Relaxed point defects in YSiTe3 (R-3)

Each is one defect in a periodic cell, named by the atoms that it adds and removes. Nearby atoms may have rearranged, and its site needn't be the most stable one. Unless it was free, the lattice is the bulk crystal's, which may come from another functional.

One interstitial H atom (HSi10Te30Y10, charge +1), loosely relaxed in r2SCAN+rVV10:
51
Lattice="0 -8.3806 -7.2589 10.8867 -6.2854 0 -3.6289 -10.4757 7.2589" pbc="T T T"
Y 7.279 -12.58 -7.242
Si -0.194 -8.379 -6.085
Te 2.354 -8.379 -5.579
Te 9.645 -16.778 -5.267
Te 6.04 -14.671 -5.318
Te 2.436 -12.583 -5.327
Te 6.04 -10.454 -5.32
Te 9.663 -12.55 -5.247
H 2.541 -8.395 -3.947
Te 1.266 -14.583 -1.988
Te 4.824 -8.39 -1.955
Te 8.484 -18.863 -1.932
Te 4.831 -16.78 -1.93
Te 8.463 -14.647 -1.927
Te 4.862 -12.56 -1.931
Te 1.198 -10.467 -1.918
Te 8.461 -10.489 -1.924
Te 1.233 -6.28 -1.928
Si -0.003 -12.556 -1.154
Si 3.631 -18.863 -1.148
Si 7.259 -12.573 -1.136
Si 3.633 -6.315 -1.141
Y 0.098 -16.622 -0.083
Y 7.259 -20.931 0.013
Y 7.262 -16.761 0.006
Y 3.679 -14.647 0.014
Y 3.623 -10.485 0.021
Y -0.006 -8.374 0.028
Y 7.233 -8.405 0.013
Y -0.01 -4.202 0.013
Si 3.634 -18.853 1.155
Si 0.018 -12.555 1.155
Si 7.26 -12.562 1.17
Si 3.64 -6.293 1.166
Te 2.417 -16.779 1.941
Te -1.188 -14.644 1.931
Te 6.03 -18.857 1.951
Te 6.077 -14.653 1.965
Te 2.412 -12.577 1.951
Te -1.201 -10.496 1.956
Te 6.043 -10.496 1.969
Te 2.43 -8.364 1.952
Te -1.225 -6.28 1.958
Te 4.853 -16.776 5.338
Te 1.259 -14.756 5.281
Te 4.834 -12.565 5.326
Te 1.215 -10.475 5.342
Te -2.416 -12.55 5.359
Te -2.423 -8.414 5.376
Si 7.243 -16.774 6.125
Y 0.095 -12.703 7.179

One interstitial H atom (HSi10Te30Y10, charge -1), loosely relaxed in r2SCAN+rVV10:
51
Lattice="0 -8.3806 -7.2589 10.8867 -6.2854 0 -3.6289 -10.4757 7.2589" pbc="T T T"
Y 3.803 -10.7 -7.181
H 4.99 -12.293 -6.634
Si 0.013 -8.365 -6.089
Te 9.688 -16.745 -5.317
Te 6.032 -14.77 -5.253
Te 9.629 -12.605 -5.325
Te 2.421 -8.446 -5.337
Te 2.337 -12.639 -5.246
Te 6.15 -10.308 -5.223
Te 8.463 -14.645 -1.954
Te 4.855 -12.558 -1.961
Te 8.467 -18.881 -1.934
Te 4.829 -16.784 -1.94
Te 1.177 -14.682 -1.934
Te 1.188 -10.512 -1.945
Te 8.464 -10.488 -1.93
Te 4.841 -8.345 -1.93
Te 1.235 -6.271 -1.933
Si -0.018 -12.594 -1.161
Si 7.254 -12.568 -1.166
Si 3.66 -6.225 -1.188
Si 3.633 -18.859 -1.105
Y 7.203 -20.997 0.014
Y -0.015 -16.816 0.026
Y 7.269 -16.765 -0.021
Y 3.624 -14.659 -0.026
Y 3.634 -10.459 -0.029
Y 0.009 -8.369 -0.024
Y 7.268 -8.368 0.006
Y 0.012 -4.176 0.002
Y 6.973 -4.158 0.077
Si -0.003 -12.569 1.142
Si 7.252 -12.577 1.137
Si 3.665 -6.224 1.141
Si 3.701 -18.761 1.201
Te 2.44 -16.708 1.943
Te 6.049 -14.655 1.915
Te -1.226 -14.642 1.905
Te 2.408 -12.548 1.9
Te -1.183 -10.476 1.926
Te 6.049 -10.508 1.931
Te 2.441 -8.337 1.866
Te -1.235 -6.296 1.912
Te 6.109 -18.817 1.953
Te 1.189 -14.709 5.049
Te -2.435 -8.415 5.341
Te 4.827 -16.716 5.391
Te -2.374 -12.555 5.37
Te 4.785 -12.579 5.375
Te 1.226 -10.519 5.399
Si 7.245 -16.788 6.127

One interstitial H atom (HSi10Te30Y10, atomic moments summing to 0.6 μB), relaxed in r2SCAN+rVV10:
51
Lattice="0 -8.3806 -7.2589 10.8867 -6.2854 0 -3.6289 -10.4757 7.2589" pbc="T T T"
Y 7.144 -12.546 -7.209
Y 3.709 -10.56 -7.205
Si 0.003 -8.373 -6.081
Te 9.686 -16.752 -5.313
Te 6.016 -14.708 -5.297
Te 2.393 -12.617 -5.286
Te 9.652 -12.598 -5.297
Te 2.409 -8.409 -5.313
Te 6.114 -10.367 -5.237
Te 8.452 -14.651 -1.957
Te 4.851 -12.56 -1.951
Te 1.203 -6.287 -1.951
Te 8.471 -18.879 -1.92
Te 4.832 -16.779 -1.937
Te 1.19 -14.677 -1.939
Te 1.193 -10.517 -1.938
Te 8.459 -10.488 -1.933
Te 4.838 -8.375 -1.948
Si -0.012 -12.599 -1.152
Si 7.251 -12.573 -1.162
Si 3.606 -6.311 -1.182
Si 3.637 -18.849 -1.106
Y 7.231 -20.967 0.039
Y -0.007 -16.794 0.015
Y 7.265 -16.762 -0.007
Y 3.633 -14.658 -0.018
Y 3.632 -10.475 -0.009
Y -0.007 -8.387 -0.019
Y 7.267 -8.377 0.007
Y -0.001 -4.185 -0.002
H 5.015 -3.884 0.379
Si 7.259 -12.569 1.143
Si 3.632 -6.27 1.144
Si 3.677 -18.789 1.202
Si 0.006 -12.571 1.154
Te -1.194 -14.654 1.945
Te 6.057 -14.649 1.923
Te 2.411 -12.566 1.931
Te -1.191 -10.49 1.942
Te 6.055 -10.497 1.939
Te 2.424 -8.356 1.903
Te -1.226 -6.297 1.921
Te 6.079 -18.82 1.971
Te 2.432 -16.722 1.954
Te 1.166 -14.732 5.171
Te 4.844 -16.729 5.368
Te 4.807 -12.563 5.366
Te -2.393 -12.545 5.358
Te 1.237 -10.507 5.372
Te -2.439 -8.393 5.352
Si 7.253 -16.767 6.133
